Relaxed structures from a DFT study of these cases:
- an O vacancy with 2 N in place of 2 O beside it near the interface of amorphous Al2O3 on amorphous InGa3Zn2O8
- an O vacancy near the interface of amorphous Al2O3 on amorphous InGa3Zn2O8

They can include metastable forms and reference structures, such as a clean host or a free molecule. Learned potentials proposed many of the starting structures, and made any amorphous part.

A periodic cell (Al52Ga30In10N2O155Zn20, charge -2), relaxed in r2SCAN:
269
Lattice="11 0 0 0 11 0 0 0 25.3497" pbc="T T T"
Ga 8.35 3.919 0.23
O 7.866 9.379 0.206
O 0.281 9.899 0.27
In 2.486 3.893 0.461
Zn 7.6 0.346 0.734
Zn 3.602 0.664 0.703
O 5.572 7.178 0.678
Ga 9.579 9.086 0.929
Ga 5.52 5.224 0.962
Ga 3.432 7.341 1
O 3.665 5.465 1.15
O 8.951 5.473 1.135
O 5.772 3.193 1.196
O 1.51 7.728 1.193
In 10.993 6.184 1.291
O 8.964 2.82 1.588
O 2.983 2.271 1.676
Zn 10.904 2.83 1.727
O 3.293 10.056 1.695
O 0.35 0.953 1.78
Zn 1.427 9.724 1.91
O 8.987 10.56 2.107
O 6.266 0.346 2.167
O 0.813 4.419 2.298
O 9.858 7.802 2.327
Ga 6.036 2.093 2.61
O 6.005 5.507 2.783
Zn 8.293 6.401 2.754
O 3.934 7.794 2.774
O 7.241 8.007 3.019
Ga 10.265 0.351 3.208
Zn 8.728 3.664 3.284
Ga 5.627 7.28 3.348
Ga 3.852 9.82 3.424
Ga 2.826 1.992 3.463
In 7.288 10.013 3.469
O 0.386 9.814 3.614
O 4.645 2.53 3.848
O 0.931 6.681 3.788
O 7.29 2.467 3.903
Zn 4.782 4.569 3.911
Ga 10.712 8.05 3.965
O 2.877 0.307 4.098
Ga 1.267 4.774 4.065
O 10.007 1.918 4.239
O 8.73 5.256 4.282
Zn 2.768 7.104 4.287
O 5.42 9.703 4.368
O 1.754 2.925 4.579
O 3.099 5.202 4.649
O 8.749 10.697 4.849
O 2.954 8.865 5.019
Zn 1.634 10.323 5.142
Ga 8.313 1.535 5.181
O 5.201 7.176 5.168
Ga 5.478 2.429 5.554
O 5.905 4.235 5.608
O 10.073 7.983 5.653
O 0.518 4.708 5.803
Zn 10.688 2.918 5.883
O 6.635 1.065 5.981
Ga 4.619 8.799 5.959
In 7.835 4.992 6.199
Zn 4.828 5.814 6.423
O 8.725 2.876 6.476
In 2.438 3.859 6.539
Zn 10.774 6.32 6.635
O 4.024 2.385 6.706
In 9.178 9.589 6.672
O 0.651 10.262 6.744
O 4.54 10.401 6.968
O 7.137 9.144 7.173
Ga 6.33 10.781 7.307
O 0.942 2.487 7.448
O 9.213 5.717 7.509
O 1.343 7.023 7.566
O 6.354 5.96 7.651
Zn 1.518 0.639 7.753
O 3.664 5.058 7.754
O 4.248 7.997 7.758
Ga 0.911 8.738 7.854
O 8.93 0.289 7.996
Ga 4.452 1.867 8.411
In 8.071 2.215 8.478
O 10.15 8.925 8.524
O 6.152 1.137 8.611
Zn 2.955 6.676 8.712
In 6.224 7.792 8.745
Ga 3.89 9.738 8.659
O 3.158 0.679 8.886
Ga 5.507 4.786 8.969
O 2.104 9.383 9.058
Ga 0.396 2.723 9.244
O 7.176 3.975 9.181
Zn 8.813 5.13 9.287
O 4.544 3.233 9.632
O 9.678 3.215 9.563
O 5.51 9.649 9.606
O 0.319 0.841 9.7
Ga 9.65 10.888 9.71
O 1.679 3.922 9.856
Ga 9.548 7.913 9.938
O 4.915 6.24 9.982
O 7.83 7.298 9.963
O 10.177 6.256 10.33
Zn 1.971 0.003 10.394
Zn 6.337 0.205 10.474
O 8.245 0.945 10.491
Ga 3.161 3.283 10.812
O 2.364 6.862 10.755
O 9.815 9.468 11.014
In 0.829 5.418 11.135
O 3.06 9.845 11.451
O 2.483 1.748 11.594
In 9.082 2.575 11.643
Zn 7.708 6.389 11.716
Ga 4.325 6.372 11.759
O 5.359 1.052 11.919
O 10.93 3.608 12.009
Ga 2.237 8.335 11.959
O 3.709 4.528 12.109
O 8.137 4.588 12.14
O 5.974 7.018 12.385
Zn 3.757 0.224 12.637
O 10.331 1.105 12.828
Ga 1.095 1.5 12.836
Ga 9.83 9.103 12.839
O 8.444 7.858 13.005
O 0.629 8.318 13
O 3.438 7.447 13.085
O 0.912 5.621 13.31
Ga 6.315 1.571 13.369
Ga 6.675 8.305 13.527
O 1.993 0.076 13.588
N 8.027 2.278 13.592
Al 0.172 4.096 13.677
Zn 3.335 3.867 13.794
Al 8.132 4.147 13.819
O 6.545 10.101 13.806
O 1.434 2.896 14.051
Al 0.777 7.061 14.28
O 9.682 10.066 14.401
Ga 9.345 1.028 14.54
O 9.715 4.27 14.631
O 7.45 5.51 14.784
Al 3.736 7.489 14.879
N 5.359 1.416 14.954
O 4.157 5.668 15.038
O 5.763 7.602 15.102
O 10.334 7.283 15.24
O 3.357 9.291 15.159
Al 2.01 10.479 15.213
O 2.076 6.844 15.409
Al 6.383 10.923 15.364
Al 5.83 5.772 15.629
O 3.219 3.452 15.667
Al 8.792 6.468 15.666
O 10.561 2.004 15.821
Al 9.938 9.003 15.839
O 8.047 0.358 15.938
Al 1.449 2.537 15.914
Al 2.565 5.19 16.001
O 2.243 0.97 16.112
O 8.293 8.184 16.082
O 0.644 9.661 16.077
Al 4.785 2.663 16.158
O 0.869 4.31 16.182
Al 9.919 3.643 16.429
O 5.836 4.106 16.442
O 5.746 9.798 16.546
Al 6.613 8.212 16.731
Al 4.082 9.367 16.788
O 8.186 2.899 16.941
O 9.028 5.223 16.934
O 4.114 7.655 17.076
O 6.703 6.363 17.173
Al 7.362 4.427 17.335
Al 8.038 1.236 17.472
O 4.353 1.955 17.697
O 2.7 5.338 17.733
O 2.906 10.204 17.676
Al 1.138 9.628 17.821
O 1.593 2.552 17.875
Al 2.729 1.034 17.965
Al 2.94 7.021 18.222
O 10.272 9.124 18.224
O 6.609 0.637 18.336
O 10.364 3.487 18.26
Al 1.235 4.37 18.305
O 1.469 7.971 18.283
O 9.429 0.845 18.508
O 6.925 8.544 18.46
O 0.945 0.223 18.644
Al 10.986 1.833 18.622
O 0.168 5.761 18.601
Al 7.31 6.838 18.929
Al 9.523 5.075 18.994
Al 10.806 7.457 19.005
O 7.573 4.777 19.072
O 9.046 6.872 19.143
Al 5.201 1.562 19.227
Al 6.455 10.074 19.378
Al 9.534 10.281 19.389
O 3.462 0.932 19.709
O 4.804 9.356 19.663
O 3.529 6.843 19.852
O 6.039 2.913 20.14
O 1.916 4.281 20.09
O 6.024 6.443 20.088
O 8.028 10.089 20.24
O 0.523 1.906 20.328
Al 1.057 0.158 20.527
Al 6.213 4.701 20.523
O 5.792 0.465 20.629
O 2.163 9.741 20.609
O 9.86 4.701 20.708
O 0.263 7.49 20.721
Al 4.988 7.838 20.671
Al 3.847 10.457 20.705
Al 3.003 5.5 20.841
O 10.495 10.362 20.832
Al 1.38 3.061 21.271
O 4.431 4.59 21.377
Al 6.642 1.815 21.493
Al 0.129 5.823 21.58
Al 1.808 8.155 21.565
O 6.34 8.575 21.629
O 3.675 8.264 21.912
Al 7.688 9.575 21.907
O 8.32 2.35 21.974
O 7.251 4.887 22.03
O 1.892 6.264 21.974
Al 8.931 4.218 22.162
O 1.101 0.393 22.32
O 2.756 2.458 22.267
O 0.504 4.011 22.431
O 3.998 10.948 22.499
Al 10.7 10.183 22.638
Al 4.198 3.406 22.676
O 9.17 9.057 22.742
O 5.691 2.472 22.847
O 9.841 6.034 22.793
O 7.178 0.111 22.852
Al 2.57 0.838 23.076
O 0.89 8.828 23.057
Al 6.632 5.779 23.444
O 5.057 6.391 23.366
Al 8.518 1.377 23.473
Al 4.285 7.918 23.5
Al 5.455 10.813 23.543
Al 9.308 7.475 23.576
O 10.011 0.485 23.893
O 9.307 3.75 23.94
Al 0.07 3.974 24.103
O 7.633 7.117 24.051
O 5.453 9.152 24.157
O 4.084 3.504 24.432
O 2.949 8.011 24.636
O 2.154 0.57 24.726
Al 5.742 2.606 24.773
O 6.679 4.588 24.817
Al 1.122 8.384 24.799
O 5.147 0.882 24.899
O 7.56 1.921 24.865
O 0.952 5.179 25.012
O 10.334 7.704 25.003
O 0.54 2.595 25.1
Al 6.646 8.209 25.086
Al 0.443 0.754 25.26

A periodic cell (Al52Ga30In10N2O155Zn20, charge +4), relaxed in HSE06:
269
Lattice="11 0 0 0 11 0 0 0 25.3497" pbc="T T T"
Ga 8.386 3.894 0.203
O 7.876 9.387 0.21
O 0.297 9.924 0.282
In 2.548 3.892 0.391
Zn 7.407 0.295 0.625
Zn 3.639 0.68 0.642
O 5.642 7.183 0.673
Ga 5.561 5.223 0.915
Ga 9.592 9.114 0.918
Ga 3.459 7.318 0.957
O 3.709 5.457 1.113
O 8.964 5.466 1.108
O 5.823 3.175 1.188
In 10.985 6.197 1.19
O 1.538 7.717 1.174
O 8.984 2.843 1.621
Zn 10.923 2.913 1.628
O 0.378 1.033 1.725
O 3.004 2.296 1.651
O 3.296 10.155 1.757
Zn 1.467 9.663 1.877
O 6.248 0.326 2.201
O 8.967 10.522 2.188
O 0.759 4.498 2.306
O 9.863 7.792 2.297
Ga 5.995 2.073 2.6
Zn 8.312 6.421 2.695
O 3.957 7.816 2.718
O 5.995 5.464 2.756
Ga 10.311 0.399 3.064
O 7.239 7.99 3.093
Zn 8.576 3.681 3.239
Ga 5.622 7.232 3.259
Ga 2.773 1.988 3.413
Ga 3.863 9.922 3.456
In 7.276 9.985 3.457
O 0.346 9.824 3.554
O 4.601 2.526 3.836
Zn 4.707 4.567 3.836
O 0.873 6.72 3.924
Ga 10.651 8.088 3.946
O 7.201 2.411 3.979
Ga 1.208 4.816 4.051
Zn 2.745 7.118 4.144
O 2.845 0.359 4.176
O 9.958 1.726 4.316
O 8.65 5.238 4.268
O 1.702 2.929 4.54
O 5.403 9.82 4.467
O 3.056 5.206 4.645
O 2.918 8.873 4.934
O 5.19 7.158 5.095
Zn 1.547 10.274 5.05
O 8.412 10.634 5.127
Ga 8.26 1.488 5.195
Ga 5.406 2.456 5.531
O 5.803 4.249 5.607
O 10.007 8.048 5.654
Zn 10.64 2.869 5.811
O 0.46 4.648 5.795
Ga 4.553 8.747 5.857
In 7.712 4.98 6.106
O 6.598 1.27 6.312
In 2.365 3.796 6.442
Zn 4.674 5.848 6.378
O 8.706 2.837 6.477
Zn 10.664 6.287 6.5
O 3.937 2.32 6.691
O 0.547 10.274 6.672
In 8.976 9.503 6.779
O 4.319 10.332 7.019
O 6.961 9.175 7.322
Ga 6.093 10.77 7.26
O 9.072 5.736 7.41
Zn 1.6 0.611 7.499
O 0.809 2.4 7.454
O 1.213 6.986 7.49
O 6.232 5.891 7.642
O 4.136 7.803 7.575
O 3.539 4.96 7.713
Ga 0.725 8.688 7.688
In 7.862 2.147 8.324
Ga 4.267 1.821 8.413
O 8.763 0.267 8.487
O 10.023 8.746 8.461
Ga 3.692 9.365 8.511
Zn 2.688 6.474 8.681
In 6.103 7.668 8.725
O 5.898 0.944 8.762
O 1.927 9.44 8.848
Ga 5.356 4.726 8.886
O 2.772 0.976 8.985
O 7.049 3.874 9.088
Zn 8.723 4.989 9.09
Ga 0.3 2.604 9.228
O 9.55 3.111 9.545
O 4.455 3.204 9.608
O 5.087 9.269 9.678
O 1.466 3.892 9.89
O 4.715 6.157 9.935
Ga 9.391 7.87 9.918
O 7.654 7.403 10.035
Zn 1.689 10.857 10.218
Ga 9.404 10.994 10.181
O 0.075 0.978 10.307
Zn 5.59 10.912 10.38
O 9.794 6.116 10.482
O 1.86 6.848 10.596
Ga 3.033 3.344 10.719
O 9.738 9.4 11.091
In 0.571 5.35 11.226
O 8.046 0.903 11.256
O 2.709 9.799 11.375
In 9.142 2.695 11.609
Zn 7.927 6.165 11.659
Ga 4.46 6.191 11.76
O 2.592 1.962 11.877
Ga 2.091 8.187 11.854
O 5.243 0.551 12.084
O 3.575 4.54 12.067
O 10.976 3.475 12.164
O 8.002 4.253 12.317
O 6.129 6.683 12.352
Zn 3.435 0.14 12.552
Ga 0.878 1.592 12.705
Ga 6.897 0.696 12.806
O 3.523 7.443 12.805
Ga 9.854 8.984 12.934
O 8.549 7.682 13.013
O 10.056 1.25 13.144
O 0.588 8.26 13.066
O 0.439 5.642 13.348
Ga 6.78 8.042 13.394
O 1.695 0.091 13.524
Zn 3.162 3.376 13.51
O 7.045 9.998 13.663
Al 0.125 4.052 13.985
Al 7.908 4.085 14.039
N 6.742 2.351 14.088
O 1.354 2.757 14.081
Al 0.594 7.034 14.377
Al 3.754 7.535 14.586
O 9.74 9.921 14.573
N 5.725 2.087 14.725
O 9.505 3.713 14.671
O 7.495 5.626 14.785
Ga 9.877 0.804 14.918
O 5.767 7.697 14.922
O 4.218 5.812 15.017
O 3.442 9.348 14.97
Al 2.07 10.547 15.131
O 2.113 6.917 15.191
Al 7.456 10.035 15.39
O 3.297 3.525 15.477
O 10.26 7.298 15.522
Al 5.87 5.929 15.591
O 0.871 4.386 15.782
Al 2.618 5.27 15.799
O 8.296 0.474 15.929
Al 1.584 2.595 15.901
O 2.451 1.044 15.991
Al 8.601 6.63 15.951
O 10.772 1.919 16.131
O 8.184 8.517 16.092
O 0.801 9.739 16.075
Al 4.832 2.992 16.198
Al 10.139 8.991 16.158
O 5.969 9.874 16.346
Al 9.857 3.556 16.499
O 5.888 4.348 16.531
Al 4.271 9.53 16.536
O 9.058 5.173 16.901
O 8.142 2.88 17.026
Al 6.387 8.239 17.002
O 6.954 6.524 17.056
O 4.469 7.852 17.14
Al 7.422 4.454 17.422
O 2.784 5.436 17.544
O 3.116 10.282 17.521
Al 8.067 1.218 17.566
O 4.546 2.018 17.58
O 1.773 2.702 17.763
Al 1.41 9.705 17.785
Al 2.905 1.104 17.88
Al 3.154 7.095 18.147
O 10.362 9.149 18.066
O 10.454 3.514 18.218
O 1.648 8.024 18.185
O 6.679 0.569 18.377
Al 1.466 4.444 18.38
O 1.131 0.297 18.527
O 9.549 0.843 18.455
Al 0.106 1.856 18.489
O 0.322 5.774 18.514
O 7.002 8.558 18.602
Al -0.001 7.469 18.932
Al 9.677 5.11 18.95
O 9.222 6.925 18.999
O 7.659 4.917 19.093
Al 7.482 6.886 19.081
Al 5.341 1.577 19.189
Al 9.64 10.299 19.343
O 3.607 1.005 19.593
O 4.817 9.413 19.624
Al 6.523 10.043 19.618
O 3.661 6.828 19.778
O 6.16 2.956 20.094
O 2.073 4.326 20.082
O 0.664 1.959 20.197
O 6.132 6.501 20.156
O 8.186 10.216 20.259
Al 1.156 0.219 20.46
O 2.267 9.813 20.548
Al 6.271 4.738 20.57
O 0.393 7.524 20.643
Al 5.046 7.907 20.628
O 5.856 0.52 20.659
O 9.955 4.781 20.662
O 10.652 10.335 20.734
Al 3.935 10.553 20.658
Al 3.124 5.565 20.867
Al 1.463 3.084 21.234
O 4.532 4.619 21.391
O 6.439 8.816 21.404
Al 6.744 1.871 21.484
Al 1.891 8.221 21.537
Al 0.224 5.871 21.563
O 3.747 8.263 21.873
Al 7.825 9.683 21.916
O 8.418 2.397 21.951
O 7.345 4.91 22.031
O 1.973 6.314 21.953
Al 9.035 4.26 22.132
O 1.152 0.471 22.243
O 2.828 2.485 22.23
O 0.559 4.033 22.374
O 4.049 10.987 22.465
Al 10.795 10.232 22.578
Al 4.274 3.404 22.658
O 9.278 9.094 22.709
O 5.768 2.482 22.834
O 9.932 6.066 22.764
O 7.276 0.165 22.861
Al 2.616 0.866 23.034
O 0.976 8.886 23.025
Al 6.704 5.787 23.438
O 5.149 6.449 23.351
Al 8.62 1.454 23.468
Al 9.379 7.505 23.537
Al 4.319 7.941 23.482
Al 5.526 10.844 23.474
O 10.1 0.524 23.852
O 9.376 3.763 23.923
O 7.701 7.15 23.993
Al 0.138 3.993 24.052
O 5.529 9.165 24.064
O 4.148 3.48 24.413
O 2.996 8.049 24.631
O 2.197 0.567 24.678
Al 5.813 2.614 24.752
O 6.717 4.594 24.809
Al 1.16 8.422 24.772
O 5.27 0.854 24.904
O 7.635 1.963 24.863
O 1.013 5.178 24.988
O 10.381 7.737 24.976
Al 6.683 8.205 25.027
O 0.616 2.623 25.058
Al 0.491 0.777 25.21

A periodic cell (Al52Ga30In10N2O155Zn20, charge +4), relaxed in HSE06:
269
Lattice="11 0 0 0 11 0 0 0 25.3497" pbc="T T T"
Ga 8.367 3.902 0.25
O 7.885 9.406 0.2
O 0.308 9.931 0.283
In 2.55 3.892 0.414
Zn 7.377 0.304 0.573
Zn 3.652 0.671 0.65
O 5.613 7.18 0.596
Ga 5.559 5.235 0.927
Ga 3.477 7.327 0.948
Ga 9.6 9.128 0.921
O 3.708 5.461 1.108
O 8.983 5.479 1.083
O 5.846 3.197 1.194
In 0.008 6.206 1.195
O 1.554 7.724 1.166
O 9.004 2.859 1.65
O 0.394 1.031 1.749
O 3.029 2.287 1.655
Zn 10.936 2.91 1.661
O 3.304 10.124 1.726
Zn 1.468 9.662 1.892
O 6.264 0.348 2.177
O 8.994 10.522 2.186
O 0.799 4.496 2.294
O 9.874 7.792 2.281
Ga 6.01 2.086 2.608
Zn 8.318 6.413 2.688
O 3.974 7.798 2.713
O 5.996 5.492 2.757
O 7.246 7.997 3.02
Ga 10.321 0.395 3.094
Zn 8.602 3.664 3.292
Ga 5.638 7.257 3.302
Ga 2.792 1.988 3.422
Ga 3.871 9.901 3.43
In 7.289 9.994 3.421
O 0.359 9.817 3.568
O 4.614 2.533 3.843
Zn 4.722 4.581 3.851
O 0.868 6.71 3.894
Ga 10.648 8.083 3.941
O 7.214 2.413 3.985
O 2.855 0.344 4.144
Ga 1.224 4.81 4.053
Zn 2.734 7.122 4.129
O 9.963 1.738 4.332
O 8.638 5.251 4.276
O 5.425 9.77 4.395
O 1.724 2.936 4.544
O 3.063 5.225 4.653
O 2.943 8.864 4.913
O 5.243 7.163 5.127
Zn 1.583 10.265 5.066
O 8.422 10.633 5.098
Ga 8.255 1.484 5.216
Ga 5.398 2.46 5.55
O 5.791 4.257 5.611
O 9.957 8.014 5.622
Zn 10.623 2.88 5.85
O 0.452 4.645 5.788
Ga 4.58 8.757 5.859
In 7.672 5.016 6.116
O 6.594 1.269 6.306
Zn 4.645 5.873 6.393
O 8.704 2.834 6.494
In 2.355 3.815 6.463
Zn 10.629 6.275 6.502
O 3.929 2.359 6.707
In 8.925 9.464 6.74
O 0.554 10.255 6.664
O 4.362 10.335 6.929
O 6.923 9.155 7.286
Ga 6.107 10.78 7.298
O 9.044 5.722 7.421
Zn 1.514 0.62 7.535
O 0.832 2.43 7.511
O 1.168 6.975 7.474
O 4.069 7.856 7.588
O 3.523 4.986 7.728
O 6.19 5.905 7.664
Ga 0.7 8.681 7.708
In 7.828 2.168 8.338
Ga 4.235 1.842 8.427
O 9.976 8.776 8.427
O 8.643 0.252 8.457
Ga 3.612 9.521 8.469
Zn 2.672 6.548 8.673
In 6.017 7.695 8.726
O 2.941 0.64 8.844
O 5.882 0.989 8.764
Ga 5.273 4.719 8.89
O 1.863 9.34 8.932
O 6.973 3.877 9.094
Zn 8.671 4.981 9.105
Ga 0.254 2.643 9.282
O 9.494 3.126 9.592
O 5.035 9.33 9.622
O 4.331 3.196 9.65
O 4.68 6.164 9.942
Ga 9.35 7.913 9.886
O 1.461 3.889 9.958
O 7.601 7.492 10.032
O 0.015 0.93 10.121
Ga 9.361 10.992 10.124
Zn 1.681 10.903 10.253
O 9.779 6.172 10.414
Zn 5.476 10.957 10.357
O 1.857 6.794 10.618
Ga 2.987 3.304 10.898
O 9.712 9.419 11.081
In 0.499 5.352 11.221
O 8.029 0.881 11.276
O 2.673 9.771 11.39
O 2.374 1.701 11.574
Zn 7.911 6.244 11.582
In 9.102 2.686 11.693
Ga 4.437 6.162 11.752
Ga 2.063 8.163 11.825
O 5.157 0.562 12.084
O 10.949 3.488 12.169
O 3.716 4.446 12.194
O 8.169 4.443 12.263
O 6.108 6.652 12.364
Zn 3.368 0.116 12.551
Ga 6.833 0.569 12.742
Ga 0.937 1.612 12.78
O 3.492 7.406 12.798
Ga 9.842 9.014 12.925
O 8.548 7.703 13.022
O 10.102 1.231 13.138
O 0.569 8.282 13.077
O 0.474 5.657 13.367
Ga 6.772 7.998 13.398
O 1.714 0.085 13.594
N 7.105 2.309 13.644
O 7.007 9.945 13.662
Zn 4.308 3.751 13.904
Al 0.144 4.046 13.949
N 6.289 3.193 13.953
Al 7.94 4.24 13.971
O 1.38 2.792 14.092
Al 0.592 7.058 14.375
Al 3.773 7.518 14.55
O 9.704 9.942 14.605
O 9.514 3.796 14.68
Ga 9.847 0.851 14.911
O 4.243 5.729 14.948
O 7.524 5.706 14.876
O 5.721 7.685 14.911
O 3.461 9.309 14.993
O 2.129 6.912 15.212
Al 2.108 10.532 15.175
Al 7.494 10.037 15.368
O 3.279 3.562 15.601
O 10.284 7.312 15.555
Al 2.495 5.248 15.725
Al 5.881 5.988 15.652
Al 1.631 2.569 15.846
O 0.843 4.397 15.838
O 8.229 0.539 15.882
O 2.49 1.022 16.041
Al 8.638 6.653 16.018
O 8.213 8.551 16.142
O 0.835 9.707 16.093
O 10.771 1.92 16.155
Al 10.169 9.009 16.172
O 5.999 9.858 16.35
Al 9.886 3.591 16.478
Al 4.304 9.474 16.544
O 5.777 4.495 16.749
O 8.148 2.911 17.033
O 9.082 5.185 16.965
Al 4.217 3.775 17.093
O 7.015 6.581 17.12
Al 6.48 8.29 17.074
O 4.528 7.793 17.16
Al 8 1.24 17.544
Al 7.422 4.457 17.459
O 2.994 5.241 17.521
O 3.163 10.249 17.536
O 1.787 2.684 17.745
O 4.44 2.261 17.841
Al 1.456 9.661 17.801
Al 2.905 1.083 17.916
O 10.413 9.134 18.095
O 10.506 3.519 18.222
Al 3.224 7.05 18.165
O 1.711 7.961 18.161
O 6.614 0.601 18.38
O 9.514 0.814 18.401
Al 0.082 1.802 18.421
Al 1.338 4.334 18.413
O 1.141 0.272 18.5
O 0.368 5.781 18.472
O 7.063 8.59 18.672
Al 9.682 5.13 18.927
Al 0.03 7.466 18.932
O 9.254 6.933 19.002
O 7.691 4.913 19.127
Al 7.51 6.888 19.11
Al 5.32 1.59 19.292
Al 9.627 10.299 19.347
O 3.567 0.925 19.645
O 4.827 9.362 19.643
Al 6.514 10.054 19.671
O 3.686 6.761 19.79
O 0.654 1.946 20.144
O 2.054 4.295 20.079
O 6.203 2.934 20.171
O 6.158 6.485 20.174
O 8.184 10.285 20.288
Al 1.17 0.209 20.429
O 2.232 9.758 20.517
Al 6.306 4.714 20.612
O 9.99 4.808 20.637
O 0.405 7.502 20.647
O 5.838 0.503 20.69
Al 5.084 7.877 20.674
O 10.655 10.344 20.727
Al 3.907 10.468 20.686
Al 3.119 5.522 20.884
Al 1.441 3.038 21.234
O 4.535 4.588 21.385
O 6.472 8.825 21.414
Al 1.885 8.211 21.549
Al 6.797 1.794 21.566
Al 0.232 5.864 21.57
O 8.467 2.429 21.939
O 3.745 8.288 21.865
Al 7.832 9.736 21.948
O 1.978 6.291 21.965
Al 9.072 4.272 22.108
O 7.385 4.923 22.053
O 1.169 0.488 22.208
O 2.825 2.492 22.236
O 0.52 3.989 22.369
O 4.033 10.969 22.474
Al 10.8 10.263 22.576
Al 4.285 3.39 22.667
O 9.29 9.117 22.721
O 7.24 0.218 22.833
O 9.934 6.032 22.787
O 5.782 2.488 22.858
Al 2.619 0.87 23.034
O 0.979 8.903 23.02
O 5.177 6.483 23.234
Al 6.718 5.809 23.441
Al 8.794 1.718 23.548
Al 9.392 7.512 23.536
Al 4.331 7.956 23.479
Al 5.527 10.863 23.467
O 10.148 0.586 23.864
O 9.393 3.64 23.932
O 7.715 7.169 23.992
Al 0.16 3.977 24.066
O 5.538 9.182 24.057
O 4.15 3.486 24.42
O 3 8.042 24.613
O 2.207 0.567 24.676
Al 5.816 2.626 24.761
O 6.724 4.622 24.811
Al 1.169 8.434 24.773
O 5.284 0.86 24.911
O 7.643 2.002 24.881
O 1.016 5.184 24.976
O 10.398 7.744 24.966
Al 6.693 8.226 25.022
O 0.65 2.628 25.087
Al 0.516 0.78 25.241
